Relaxed structures from a DFT study of interstitial O in SiC (P63mc)

They can include metastable forms and reference structures, such as a clean host or a free molecule. Learned potentials proposed many of the starting structures, and made any amorphous part.

A periodic cell (C200OSi200, charge +1, net moment 1 μB), relaxed in HSE06:
401
Lattice="15.3642 0 0 -7.6821 13.3058 0 0 0 20.1129" pbc="T T T"
Si 3.072 0.001 0
Si 6.144 0.001 -0.002
Si -1.535 2.661 0
Si 1.536 2.661 -0.001
Si 4.608 2.662 0
Si 7.682 2.661 -0.001
Si 10.757 2.661 -0.001
Si -3.072 5.322 0.002
Si 0.001 5.322 0
Si 9.22 5.322 0
Si -4.608 7.983 0
Si -1.535 7.982 -0.001
Si -3.073 10.645 -0.001
C 0.003 -0.001 1.884
C 3.075 0 1.887
C 6.146 0 1.884
C 9.221 -0.001 1.881
C 12.296 -0.001 1.88
C -1.534 2.66 1.886
C 1.538 2.66 1.886
C 4.611 2.66 1.887
C 7.683 2.659 1.884
C 10.759 2.66 1.884
C -3.07 5.321 1.888
C 0.003 5.321 1.886
C 3.075 5.321 1.884
C 6.149 5.318 1.883
C 9.223 5.32 1.886
C -4.605 7.982 1.886
C -1.533 7.981 1.884
C 1.54 7.98 1.88
C 4.615 7.975 1.873
C 7.688 7.98 1.881
C -6.14 10.644 1.883
C -3.07 10.645 1.884
C 0.002 10.643 1.881
C 3.08 10.641 1.877
C 6.156 10.644 1.873
Si 0.003 1.773 2.513
Si 3.074 1.774 2.514
Si 6.147 1.773 2.513
Si 9.222 1.775 2.506
Si 12.295 1.772 2.512
Si -1.533 4.434 2.514
Si 1.539 4.434 2.513
Si 4.612 4.434 2.512
Si 7.686 4.433 2.511
Si 10.759 4.433 2.515
Si -3.068 7.095 2.515
Si 0.004 7.095 2.512
Si 3.077 7.095 2.507
Si 6.153 7.092 2.505
Si 9.224 7.094 2.511
Si 4.626 9.748 2.487
Si -4.605 9.756 2.511
Si -1.536 9.755 2.506
Si 1.54 9.754 2.499
Si 7.69 9.754 2.505
Si -6.143 12.417 2.512
Si -3.071 12.418 2.513
Si 0 12.419 2.503
Si 3.078 12.418 2.499
Si 6.15 12.416 2.507
C 0.003 1.772 4.406
C 3.075 1.773 4.407
C 6.148 1.773 4.407
C 9.223 1.776 4.398
C 12.295 1.77 4.406
C -1.532 4.433 4.407
C 1.54 4.435 4.406
C 4.613 4.434 4.405
C 7.689 4.431 4.403
C 10.762 4.43 4.409
C -3.065 7.094 4.409
C 0.006 7.096 4.406
C 3.08 7.096 4.402
C 6.16 7.087 4.396
C 9.229 7.091 4.404
C 4.643 9.738 4.365
C -4.602 9.754 4.403
C -1.536 9.753 4.398
C 1.544 9.755 4.39
C 7.697 9.751 4.396
C -6.142 12.416 4.405
C -3.07 12.418 4.407
C -0.001 12.419 4.395
C 3.079 12.414 4.39
C 6.15 12.414 4.402
Si 3.073 0 5.025
Si 6.146 0 5.025
Si 9.22 0.004 4.995
Si -1.533 2.658 5.025
Si 1.538 2.66 5.025
Si 4.61 2.661 5.025
Si 7.685 2.66 5.022
Si 10.76 2.656 5.027
Si -3.067 5.319 5.028
Si 0.005 5.321 5.025
Si 3.077 5.321 5.024
Si 6.154 5.317 5.021
Si 9.225 5.318 5.025
Si -4.602 7.98 5.025
Si -1.529 7.982 5.027
Si 1.543 7.983 5.02
Si 4.627 7.973 5.009
Si 7.693 7.977 5.019
Si -6.137 10.641 5.021
Si -3.07 10.643 5.022
Si -0.002 10.641 4.995
Si 3.116 10.62 4.957
Si 6.164 10.635 5.009
Si -7.679 13.303 5.024
Si 4.613 13.301 5.02
C 3.155 10.598 6.812
C 3.071 0 6.914
C 6.144 0.001 6.922
C 10.756 2.648 6.921
C -1.536 2.658 6.914
C 1.536 2.662 6.913
C 4.609 2.663 6.914
C 7.686 2.657 6.911
C -3.067 5.319 6.917
C 0.004 5.324 6.914
C 3.076 5.324 6.912
C 6.157 5.315 6.907
C 9.226 5.316 6.913
C -4.6 7.98 6.913
C -1.525 7.99 6.921
C 1.543 7.989 6.916
C 4.635 7.966 6.896
C 7.698 7.975 6.907
C -6.134 10.639 6.907
C -3.067 10.644 6.911
C 0.002 10.649 6.888
C 6.174 10.631 6.896
C -7.682 13.303 6.912
C 1.534 13.302 6.888
C 4.609 13.298 6.916
Si 1.618 11.484 7.319
Si 1.533 0.889 7.54
Si 4.601 0.892 7.541
Si 7.679 0.888 7.537
Si 10.745 0.868 7.537
Si 13.828 0.884 7.54
Si 0 3.549 7.541
Si 6.146 3.547 7.538
Si 9.221 3.545 7.541
Si 12.293 3.542 7.541
Si 3.07 3.551 7.54
Si -1.531 6.212 7.541
Si 1.539 6.211 7.54
Si 4.622 6.198 7.534
Si 7.691 6.203 7.539
Si 10.76 6.207 7.541
Si 3.106 8.847 7.512
Si -3.069 8.871 7.541
Si 0.012 8.889 7.537
Si 6.166 8.859 7.532
Si 9.228 8.867 7.539
Si -4.608 11.532 7.538
Si -1.539 11.534 7.536
Si 4.647 11.515 7.512
Si 7.698 11.527 7.534
C 1.943 11.297 9.088
C 10.706 0.837 9.448
C 1.521 0.895 9.433
C 4.58 0.904 9.435
C 13.812 0.885 9.433
C 7.623 0.954 9.441
C 9.213 3.549 9.437
C 12.284 3.539 9.436
C -0.009 3.554 9.434
C 3.059 3.558 9.433
C 6.127 3.565 9.432
C -1.532 6.221 9.436
C 1.53 6.225 9.433
C 4.621 6.188 9.428
C 7.688 6.203 9.433
C 10.758 6.208 9.435
C 3.135 8.798 9.413
C -3.075 8.875 9.437
C 0.019 8.938 9.448
C 6.169 8.857 9.428
C 9.227 8.868 9.433
C -4.633 11.54 9.432
C 4.703 11.515 9.413
C 7.706 11.532 9.428
C -1.624 11.55 9.441
O 0.954 11.868 9.867
Si 3.276 10.528 10.047
Si 3.051 0.008 10.058
Si 6.095 0.029 10.067
Si 15.357 -0.001 10.054
Si 1.527 2.667 10.056
Si 4.592 2.677 10.058
Si 7.651 2.715 10.064
Si 10.745 2.665 10.066
Si 13.824 2.659 10.058
Si -3.074 5.323 10.058
Si 0 5.327 10.058
Si 3.07 5.329 10.054
Si 6.148 5.324 10.057
Si 9.223 5.325 10.059
Si 4.652 7.94 10.052
Si -1.544 7.991 10.066
Si 1.557 7.997 10.057
Si 7.698 7.975 10.055
Si 10.755 7.979 10.059
Si -3.134 10.645 10.064
Si 6.205 10.63 10.052
Si 9.218 10.642 10.057
Si 4.608 13.282 10.058
Si 9.114 0.219 10.191
Si -0.242 10.626 10.19
C 3.061 0.004 11.943
C 15.357 0.001 11.94
C 1.53 2.665 11.941
C 4.6 2.669 11.943
C 10.749 2.665 11.95
C 13.823 2.662 11.942
C -3.074 5.323 11.942
C -0.003 5.327 11.942
C 3.068 5.329 11.94
C 6.143 5.329 11.944
C 9.218 5.324 11.945
C -1.542 7.988 11.95
C 1.535 7.991 11.938
C 4.613 7.983 11.939
C 7.684 7.983 11.943
C 10.753 7.984 11.945
C 6.148 10.642 11.939
C 9.212 10.645 11.944
C 3.06 10.652 11.912
C 4.603 13.304 11.938
C 6.128 0.01 11.95
C 9.195 0.044 12.01
C 7.672 2.678 11.953
C -3.092 10.645 11.953
C -0.05 10.643 12.01
Si -0.005 1.776 12.572
Si 3.064 1.779 12.574
Si 6.133 1.789 12.581
Si 9.209 1.818 12.621
Si 12.289 1.776 12.574
Si -1.538 4.437 12.573
Si 1.533 4.439 12.572
Si 4.604 4.443 12.573
Si 7.676 4.45 12.582
Si 10.755 4.442 12.577
Si -3.079 7.094 12.577
Si -0.003 7.098 12.574
Si 3.074 7.099 12.571
Si 6.148 7.099 12.576
Si 9.218 7.097 12.576
Si -1.579 9.744 12.621
Si -4.624 9.756 12.582
Si 1.526 9.756 12.568
Si 4.612 9.756 12.571
Si 7.681 9.755 12.576
Si -6.155 12.42 12.573
Si -3.092 12.422 12.581
Si -0.033 12.438 12.616
Si 3.069 12.429 12.569
Si 6.144 12.417 12.571
C -0.004 1.776 14.462
C 3.068 1.777 14.464
C 6.14 1.78 14.47
C 9.213 1.79 14.492
C 12.286 1.776 14.463
C -1.539 4.437 14.463
C 1.533 4.438 14.462
C 4.606 4.44 14.463
C 7.678 4.442 14.47
C 10.753 4.438 14.466
C -3.076 7.097 14.466
C -0.004 7.101 14.463
C 3.069 7.101 14.46
C 6.144 7.1 14.465
C 9.217 7.098 14.466
C -4.617 9.758 14.47
C -1.553 9.755 14.492
C 1.531 9.764 14.457
C 4.603 9.762 14.458
C 7.678 9.758 14.465
C -6.151 12.42 14.463
C -3.08 12.421 14.47
C -0.012 12.426 14.486
C 3.064 12.421 14.457
C 6.141 12.42 14.46
Si 3.065 0.004 15.089
Si 6.133 0.008 15.099
Si 9.214 0.007 15.095
Si 12.288 0.002 15.084
Si 15.36 0.002 15.085
Si -1.539 2.663 15.086
Si 1.532 2.664 15.086
Si 4.602 2.667 15.089
Si 7.673 2.672 15.1
Si 10.757 2.669 15.098
Si -3.074 5.323 15.089
Si -0.002 5.324 15.086
Si 3.069 5.326 15.085
Si 6.141 5.327 15.089
Si 9.217 5.326 15.091
Si -1.542 7.979 15.098
Si 1.533 7.986 15.084
Si 4.606 7.986 15.084
Si 7.68 7.985 15.088
Si 10.751 7.984 15.091
Si -3.087 10.648 15.1
Si -0.008 10.645 15.095
Si 3.068 10.648 15.085
Si 6.143 10.647 15.084
Si 9.212 10.646 15.089
C 3.069 0.002 16.972
C 6.14 0.003 16.978
C 9.217 0.002 16.975
C 12.288 0.001 16.968
C 15.361 0.002 16.969
C -1.538 2.663 16.97
C 1.534 2.663 16.97
C 4.605 2.664 16.972
C 7.677 2.665 16.979
C 10.756 2.664 16.978
C -3.074 5.323 16.973
C -0.002 5.324 16.97
C 3.07 5.324 16.969
C 6.144 5.324 16.972
C 9.218 5.323 16.974
C -4.61 7.984 16.974
C -1.539 7.982 16.978
C 1.534 7.986 16.968
C 4.608 7.985 16.967
C 7.682 7.984 16.971
C -3.078 10.647 16.979
C -0.003 10.645 16.975
C 3.07 10.646 16.967
C 6.143 10.646 16.967
C 9.216 10.646 16.972
Si 1.533 0.889 17.6
Si 4.604 0.891 17.604
Si 7.679 0.89 17.604
Si 10.755 0.889 17.602
Si 13.826 0.888 17.598
Si -0.002 3.549 17.6
Si 3.069 3.55 17.6
Si 6.141 3.551 17.604
Si 9.217 3.551 17.604
Si 12.292 3.55 17.604
Si -1.537 6.208 17.604
Si 1.535 6.21 17.598
Si 4.607 6.21 17.597
Si 7.681 6.21 17.601
Si 10.755 6.21 17.603
Si -3.075 8.871 17.604
Si -0.002 8.87 17.602
Si 3.072 8.871 17.596
Si 6.145 8.871 17.597
Si 9.218 8.872 17.601
Si -4.614 11.535 17.604
Si -1.54 11.534 17.604
Si 1.535 11.533 17.601
Si 4.608 11.533 17.596
Si 7.681 11.533 17.597
C 1.536 0.888 19.491
C 4.607 0.888 19.493
C 7.682 0.887 19.492
C 10.756 0.887 19.491
C 13.829 0.888 19.489
C 0 3.548 19.491
C 3.072 3.548 19.491
C 6.144 3.548 19.493
C 9.219 3.548 19.494
C 12.293 3.549 19.493
C -1.536 6.208 19.493
C 1.537 6.209 19.489
C 4.61 6.207 19.487
C 7.683 6.208 19.491
C 10.756 6.209 19.493
C -3.072 8.871 19.494
C 0.001 8.87 19.491
C 3.074 8.869 19.486
C 6.148 8.87 19.486
C 9.221 8.871 19.491
C -4.609 11.533 19.493
C -1.536 11.532 19.492
C 1.537 11.531 19.489
C 4.611 11.532 19.486
C 7.685 11.533 19.487
Si 0.001 0 20.11
Si 9.219 0 20.108
Si 12.294 0 20.108
Si 3.073 5.322 20.11
Si 6.146 5.321 20.11
Si 1.538 7.982 20.108
Si 4.611 7.98 20.103
Si 7.684 7.982 20.109
Si -6.144 10.645 20.11
Si 0.001 10.644 20.108
Si 3.075 10.643 20.105
Si 6.15 10.645 20.103

A periodic cell (C200OSi200), relaxed in HSE06:
401
Lattice="15.3642 0 0 -7.6821 13.3058 0 0 0 20.1129" pbc="T T T"
Si -0.001 0 0
Si 3.071 0.002 -0.001
Si 9.22 0.002 -0.001
Si 12.292 0 0
Si 4.609 2.663 -0.001
Si 7.682 2.663 -0.001
Si 6.145 5.325 0
Si 4.611 7.986 -0.001
Si 7.68 7.986 -0.001
Si -6.148 10.647 -0.001
Si 3.075 10.647 -0.001
Si 6.145 10.646 0
C -0.001 0 1.886
C 3.071 0.004 1.884
C 6.145 0.004 1.883
C 9.22 0.004 1.884
C 12.291 0 1.886
C 1.537 2.659 1.878
C 4.609 2.664 1.886
C 7.682 2.664 1.886
C 10.754 2.659 1.878
C 13.828 2.657 1.877
C 0.003 5.321 1.869
C 3.077 5.326 1.878
C 6.145 5.325 1.886
C 9.214 5.326 1.878
C 12.288 5.321 1.869
C -1.537 7.993 1.868
C 1.542 7.989 1.872
C 4.61 7.986 1.885
C 7.681 7.986 1.885
C 10.749 7.989 1.872
C -6.148 10.648 1.884
C 3.074 10.648 1.884
C 6.145 10.646 1.886
C -3.082 10.656 1.866
C 0.008 10.656 1.866
Si 0 1.774 2.51
Si 3.073 1.776 2.513
Si 6.145 1.777 2.514
Si 9.218 1.776 2.513
Si 12.291 1.774 2.51
Si -1.537 4.433 2.489
Si 1.544 4.433 2.493
Si 4.61 4.438 2.513
Si 7.681 4.438 2.513
Si 10.746 4.433 2.493
Si -3.08 7.1 2.481
Si 0.007 7.1 2.481
Si 3.074 7.099 2.51
Si 6.145 7.099 2.515
Si 9.217 7.099 2.51
Si -4.61 9.762 2.506
Si -1.537 9.784 2.471
Si 1.536 9.762 2.506
Si 4.609 9.76 2.515
Si 7.682 9.76 2.515
Si -6.146 12.421 2.514
Si -3.075 12.425 2.509
Si 0.001 12.425 2.509
Si 3.073 12.421 2.514
Si 6.145 12.42 2.515
C -1.537 9.809 4.336
C 0 1.775 4.404
C 3.073 1.776 4.405
C 6.145 1.778 4.406
C 9.218 1.776 4.405
C 12.291 1.775 4.404
C -1.537 4.431 4.375
C 1.553 4.427 4.376
C 4.61 4.438 4.406
C 7.681 4.438 4.406
C 10.738 4.427 4.376
C -3.078 7.1 4.361
C 0.005 7.1 4.361
C 3.072 7.099 4.403
C 6.145 7.099 4.407
C 9.219 7.099 4.403
C -4.607 9.76 4.4
C 1.534 9.76 4.4
C 4.608 9.759 4.407
C 7.682 9.759 4.407
C -6.146 12.42 4.406
C -3.076 12.428 4.401
C 0.002 12.428 4.401
C 3.072 12.42 4.406
C 6.145 12.42 4.407
Si -1.537 8.044 4.894
Si 0 0 5.028
Si 3.072 0.003 5.027
Si 6.145 0.004 5.025
Si 9.219 0.003 5.027
Si 12.291 0 5.028
Si -1.537 2.662 5.021
Si 1.538 2.661 5.023
Si 4.609 2.664 5.027
Si 7.682 2.664 5.027
Si 10.753 2.661 5.023
Si 0.022 5.311 4.954
Si 3.074 5.324 5.023
Si 6.145 5.325 5.028
Si 9.217 5.324 5.023
Si 12.269 5.311 4.954
Si -4.605 7.985 5.018
Si 1.531 7.985 5.018
Si 4.608 7.985 5.028
Si 7.683 7.985 5.028
Si -6.144 10.645 5.027
Si 3.071 10.645 5.027
Si 6.145 10.645 5.028
Si -3.072 10.655 5.015
Si -0.002 10.655 5.015
C -1.537 8.072 6.712
C 0.013 5.306 6.833
C 12.277 5.306 6.833
C 0 -0.001 6.914
C 3.072 0.002 6.914
C 6.145 0.004 6.912
C 9.219 0.002 6.914
C 12.291 -0.001 6.914
C -1.537 2.661 6.913
C 1.533 2.665 6.912
C 4.608 2.663 6.914
C 7.683 2.663 6.914
C 10.758 2.665 6.912
C 3.064 5.323 6.913
C 6.145 5.324 6.915
C 9.227 5.323 6.913
C -4.599 7.98 6.911
C 1.526 7.98 6.911
C 4.606 7.983 6.914
C 7.685 7.983 6.914
C -6.143 10.643 6.913
C -3.071 10.65 6.906
C 3.069 10.643 6.913
C 6.145 10.643 6.914
C -0.002 10.65 6.906
Si -1.537 6.26 7.118
Si 1.536 0.888 7.542
Si 4.609 0.888 7.542
Si 7.682 0.888 7.542
Si 10.755 0.888 7.542
Si 13.828 0.885 7.543
Si 3.071 3.549 7.542
Si 6.145 3.549 7.543
Si 9.22 3.549 7.542
Si -0.005 3.554 7.535
Si 12.296 3.554 7.535
Si 1.518 6.207 7.536
Si 4.605 6.209 7.542
Si 7.686 6.209 7.542
Si 10.773 6.207 7.536
Si -3.05 8.866 7.52
Si -0.024 8.866 7.52
Si 3.065 8.867 7.543
Si 6.145 8.868 7.543
Si 9.226 8.867 7.543
Si -4.606 11.531 7.541
Si -1.537 11.534 7.541
Si 1.532 11.531 7.541
Si 4.607 11.529 7.543
Si 7.684 11.529 7.543
O -1.537 6.75 8.633
C 1.539 0.88 9.435
C 4.61 0.886 9.435
C 7.681 0.886 9.435
C 10.752 0.88 9.435
C 13.828 0.884 9.436
C 0.006 3.542 9.437
C 3.073 3.545 9.435
C 6.145 3.547 9.435
C 9.218 3.545 9.435
C 12.284 3.542 9.437
C 1.515 6.196 9.439
C 4.605 6.206 9.436
C 7.686 6.206 9.436
C 10.776 6.196 9.439
C -3.052 8.861 9.441
C -0.022 8.861 9.441
C 3.064 8.862 9.435
C 6.145 8.866 9.435
C 9.227 8.862 9.435
C -4.605 11.526 9.435
C -1.537 11.532 9.435
C 1.531 11.526 9.435
C 4.607 11.526 9.435
C 7.684 11.526 9.435
C -1.537 6.153 9.898
Si 1.542 2.651 10.058
Si 4.61 2.659 10.057
Si 7.681 2.659 10.057
Si 10.749 2.651 10.058
Si 13.828 2.658 10.059
Si 3.068 5.318 10.058
Si 6.145 5.321 10.056
Si 9.223 5.318 10.058
Si -4.592 7.978 10.056
Si 1.519 7.978 10.056
Si 4.605 7.981 10.056
Si 7.686 7.981 10.056
Si -6.141 10.639 10.056
Si -3.067 10.638 10.061
Si -0.006 10.638 10.061
Si 3.068 10.639 10.056
Si 6.145 10.641 10.055
Si -4.606 13.3 10.056
Si -1.537 13.304 10.057
Si 1.533 13.3 10.056
Si 4.608 13.301 10.056
Si 7.683 13.301 10.056
Si 0.051 5.269 10.176
Si 12.239 5.269 10.177
Si -1.537 8.001 10.184
C 3.073 0 11.943
C 6.145 0.001 11.944
C 9.218 -0.001 11.943
C -1.537 2.66 11.949
C 1.539 2.658 11.949
C 4.609 2.661 11.944
C 7.682 2.661 11.944
C 10.752 2.658 11.949
C 3.072 5.319 11.948
C 6.145 5.322 11.942
C 9.219 5.319 11.948
C -4.603 7.98 11.947
C 1.53 7.98 11.947
C 4.607 7.982 11.942
C 7.684 7.982 11.942
C -6.144 10.642 11.943
C 3.07 10.642 11.943
C 6.145 10.642 11.942
C -7.682 13.304 11.943
C 4.609 13.304 11.943
C 0.024 5.301 12.035
C 12.267 5.301 12.035
C -3.072 10.65 11.952
C -0.002 10.65 11.952
C -1.537 8.034 12.051
Si 0.001 1.771 12.576
Si 3.074 1.771 12.573
Si 6.145 1.774 12.572
Si 9.217 1.771 12.573
Si 12.289 1.771 12.576
Si -1.537 4.422 12.614
Si 1.555 4.422 12.615
Si 4.611 4.435 12.573
Si 7.68 4.435 12.573
Si 10.736 4.421 12.615
Si -3.073 7.103 12.61
Si 0 7.103 12.61
Si 3.07 7.095 12.574
Si 6.145 7.096 12.57
Si 9.221 7.095 12.574
Si -4.606 9.758 12.575
Si -1.537 9.789 12.622
Si 1.533 9.758 12.575
Si 4.608 9.756 12.57
Si 7.683 9.756 12.57
Si -6.145 12.417 12.571
Si -3.075 12.422 12.574
Si 0.001 12.422 12.574
Si 3.072 12.417 12.571
Si 6.145 12.416 12.571
C 0.001 1.774 14.468
C 3.074 1.773 14.465
C 6.145 1.776 14.464
C 9.217 1.773 14.465
C 12.29 1.774 14.468
C -1.537 4.43 14.494
C 1.548 4.428 14.494
C 4.611 4.436 14.465
C 7.68 4.436 14.465
C 10.742 4.428 14.494
C -3.077 7.097 14.493
C 0.003 7.097 14.493
C 3.072 7.096 14.467
C 6.145 7.097 14.463
C 9.219 7.096 14.467
C -4.608 9.758 14.468
C -1.537 9.778 14.502
C 1.535 9.758 14.468
C 4.609 9.757 14.462
C 7.682 9.757 14.462
C -6.146 12.419 14.463
C -3.074 12.423 14.466
C 0.001 12.423 14.466
C 3.072 12.419 14.463
C 6.145 12.418 14.463
Si 3.072 0.001 15.086
Si 6.145 0.003 15.086
Si 9.218 0.001 15.086
Si 1.54 2.655 15.096
Si 4.61 2.662 15.085
Si 7.681 2.662 15.085
Si 10.751 2.655 15.096
Si 13.828 2.656 15.096
Si 0.005 5.32 15.101
Si 3.079 5.323 15.096
Si 6.145 5.323 15.085
Si 9.212 5.323 15.096
Si 12.286 5.32 15.101
Si -1.537 7.991 15.099
Si 1.539 7.986 15.095
Si 4.609 7.984 15.084
Si 7.681 7.984 15.084
Si 10.752 7.986 15.095
Si -6.146 10.645 15.084
Si 3.073 10.645 15.084
Si 6.145 10.644 15.083
Si -3.077 10.653 15.098
Si 0.003 10.653 15.098
Si -7.682 13.304 15.085
Si 4.609 13.304 15.085
C -0.001 -0.001 16.971
C 3.072 0.002 16.971
C 6.145 0.003 16.971
C 9.219 0.002 16.971
C 12.291 -0.001 16.971
C 1.537 2.658 16.978
C 4.609 2.662 16.971
C 7.682 2.662 16.971
C 10.754 2.658 16.978
C 13.828 2.657 16.978
C 0.002 5.322 16.982
C 3.077 5.325 16.978
C 6.145 5.324 16.971
C 9.214 5.325 16.978
C 12.289 5.322 16.982
C -1.537 7.987 16.981
C 1.54 7.986 16.977
C 4.61 7.985 16.97
C 7.68 7.985 16.97
C 10.751 7.986 16.977
C -6.148 10.646 16.97
C 3.075 10.646 16.97
C 6.145 10.645 16.97
C -3.078 10.65 16.979
C 0.004 10.65 16.979
Si 1.535 0.885 17.601
Si 4.608 0.888 17.599
Si 7.682 0.888 17.599
Si 10.755 0.885 17.601
Si 13.828 0.884 17.601
Si 0 3.546 17.602
Si 3.074 3.549 17.601
Si 6.145 3.55 17.6
Si 9.217 3.549 17.601
Si 12.291 3.546 17.602
Si -1.537 6.211 17.602
Si 1.539 6.211 17.602
Si 4.612 6.212 17.601
Si 7.679 6.212 17.601
Si 10.752 6.211 17.602
Si -3.076 8.874 17.601
Si 0.002 8.874 17.601
Si 3.076 8.874 17.6
Si 6.145 8.872 17.599
Si 9.215 8.874 17.6
Si -4.614 11.535 17.6
Si -1.537 11.536 17.6
Si 1.541 11.535 17.6
Si 4.61 11.532 17.599
Si 7.681 11.532 17.599
C 1.535 0.886 19.491
C 4.608 0.889 19.491
C 7.683 0.889 19.491
C 10.756 0.886 19.491
C 13.828 0.885 19.491
C 0 3.546 19.49
C 3.073 3.549 19.492
C 9.218 3.549 19.492
C 12.291 3.546 19.49
C 6.145 3.55 19.492
C -1.537 6.211 19.489
C 1.539 6.212 19.49
C 4.611 6.213 19.491
C 7.679 6.213 19.491
C 10.752 6.212 19.49
C -3.076 8.875 19.488
C 0.003 8.875 19.488
C 3.077 8.875 19.489
C 6.145 8.873 19.491
C 9.214 8.875 19.489
C -4.615 11.536 19.488
C -1.537 11.536 19.489
C 1.542 11.536 19.488
C 4.611 11.533 19.491
C 7.68 11.533 19.491
Si 6.145 0.003 20.111
Si 1.536 2.66 20.108
Si 10.754 2.66 20.108
Si 13.828 2.658 20.107
Si 0.001 5.322 20.101
Si 3.076 5.325 20.108
Si 9.215 5.325 20.108
Si 12.29 5.322 20.101
Si -1.537 7.988 20.1
Si 1.54 7.988 20.104
Si 10.75 7.988 20.104
Si -3.079 10.651 20.101
Si 0.005 10.651 20.101
